Relaxed structures: P4/mmm TiAl(110) on Im-3m W(110)

4 cells of TiAl(110) on 9 of W(110), with [001] along [1-12]; the film is strained by +3.4% and −4.7% in the plane and +1.1% along its normal. The learned potential PET-MAD placed the film on the substrate, for up to three pairs of terminations. DFT then relaxed up to 6 Å on each side of the interface, with the rest of the substrate held and the rest of the film rigid, and the same atoms of each slab alone.

The interface (24 Al, 24 Ti and 54 W atoms), relaxed in r2SCAN+rVV10:
102
Lattice="0 7.7376 0 -8.2069 0 0 0 0 38.4" pbc="T T F"
W -7.294 1.292 7.488
W -4.559 1.292 7.488
W -1.823 1.292 7.488
W -8.206 3.872 7.488
W -5.47 3.872 7.488
W -2.735 3.872 7.488
W -6.382 6.451 7.488
W -3.647 6.451 7.488
W -0.911 6.451 7.488
W -8.206 0.001 9.639
W -5.47 0.001 9.639
W -2.734 0.001 9.639
W -6.382 2.58 9.639
W -3.646 2.58 9.639
W -0.911 2.58 9.639
W -7.294 5.16 9.639
W -4.558 5.16 9.639
W -1.823 5.16 9.639
W -7.295 1.29 11.867
W -4.559 1.29 11.867
W -1.824 1.29 11.867
W -5.471 3.869 11.867
W -2.736 3.869 11.867
W 0 3.869 11.867
W -6.383 6.448 11.867
W -3.647 6.448 11.867
W -0.912 6.448 11.867
W -2.739 0.002 14.099
W 0.001 0.003 14.099
W -6.383 2.58 14.103
W -3.65 2.579 14.097
W -0.91 2.58 14.097
W -7.291 5.161 14.101
W -4.56 5.156 14.099
W -1.821 5.157 14.099
W -5.475 7.735 14.101
W -7.295 1.292 16.341
W -4.575 1.289 16.333
W -1.822 1.285 16.319
W -8.191 3.871 16.332
W -5.469 3.869 16.341
W -2.737 3.875 16.319
W -6.383 6.449 16.337
W -3.654 6.443 16.324
W -0.905 6.455 16.323
W -3.621 2.588 18.511
W -0.937 2.573 18.509
W -1.81 5.181 18.525
W -2.746 7.719 18.526
W -5.438 0.008 18.556
W -0.006 0.042 18.581
W -4.552 5.12 18.584
W -7.328 5.152 18.553
W -6.383 2.581 18.66
Al -1.892 1.039 20.734
Al -2.672 4.139 20.733
Al -6.737 0.514 20.836
Al -6.035 4.673 20.842
Ti -0.463 6.19 20.786
Ti -4.094 6.727 20.788
Ti -4.609 2.15 20.875
Ti -8.163 3.038 20.87
Al -0.24 0.673 22.882
Al -4.317 4.513 22.883
Ti -2.277 6.461 22.945
Ti -6.381 2.591 22.976
Ti -2.275 2.596 22.983
Ti -6.377 6.469 22.981
Al -4.324 0.64 23.092
Al -0.22 4.55 23.092
Al -6.356 0.654 24.983
Al -2.293 0.661 24.973
Ti -4.33 2.618 25.011
Ti -0.218 2.572 25.011
Al -6.399 4.536 24.979
Al -2.255 4.528 24.975
Ti -4.32 6.439 25.004
Ti -0.228 6.488 25.005
Al -4.325 0.66 26.999
Al -0.222 0.66 26.999
Ti -6.376 2.595 26.993
Ti -2.273 2.595 26.993
Al -4.325 4.529 26.999
Al -0.222 4.529 26.999
Ti -6.376 6.464 26.993
Ti -2.273 6.464 26.993
Al -6.375 0.66 29.026
Al -2.272 0.66 29.026
Ti -4.322 2.594 28.976
Ti -0.219 2.594 28.976
Al -6.375 4.529 29.026
Al -2.272 4.529 29.026
Ti -4.322 6.463 28.976
Ti -0.219 6.463 28.976
Al -4.329 0.658 30.995
Al -0.226 0.658 30.995
Ti -6.381 2.594 30.967
Ti -2.278 2.594 30.967
Al -4.329 4.527 30.995
Al -0.226 4.527 30.995
Ti -6.381 6.462 30.967
Ti -2.278 6.462 30.967

The strained slab of P4/mmm TiAl(110) alone (24 Al and 24 Ti atoms), relaxed in r2SCAN+rVV10:
48
Lattice="0 7.7376 0 -8.2069 0 0 0 0 23.04" pbc="T T F"
Al -6.376 0.667 6.515
Al -2.272 0.666 6.515
Ti -4.323 2.601 6.54
Ti -0.221 2.602 6.54
Al -6.375 4.535 6.515
Al -2.272 4.536 6.515
Ti -4.324 6.47 6.54
Ti -0.22 6.47 6.54
Al -4.322 0.667 8.465
Al -0.218 0.667 8.465
Ti -6.373 2.601 8.526
Ti -2.269 2.602 8.526
Al -4.322 4.536 8.465
Al -0.218 4.536 8.465
Ti -6.373 6.47 8.526
Ti -2.269 6.47 8.526
Al -6.372 0.667 10.504
Al -2.268 0.667 10.504
Ti -4.32 2.602 10.51
Ti -0.217 2.601 10.51
Al -6.372 4.536 10.504
Al -2.268 4.536 10.504
Ti -4.32 6.47 10.51
Ti -0.216 6.47 10.51
Al -4.319 0.667 12.51
Al -0.216 0.667 12.51
Ti -6.37 2.602 12.504
Ti -2.267 2.602 12.504
Al -4.319 4.536 12.51
Al -0.216 4.536 12.51
Ti -6.37 6.471 12.504
Ti -2.267 6.471 12.504
Al -6.369 0.667 14.538
Al -2.266 0.667 14.538
Ti -4.316 2.601 14.487
Ti -0.213 2.601 14.487
Al -6.369 4.535 14.538
Al -2.266 4.535 14.538
Ti -4.316 6.47 14.487
Ti -0.213 6.47 14.487
Al -4.323 0.665 16.506
Al -0.22 0.665 16.506
Ti -6.375 2.6 16.479
Ti -2.272 2.6 16.479
Al -4.323 4.533 16.506
Al -0.22 4.533 16.506
Ti -6.375 6.469 16.479
Ti -2.272 6.469 16.479
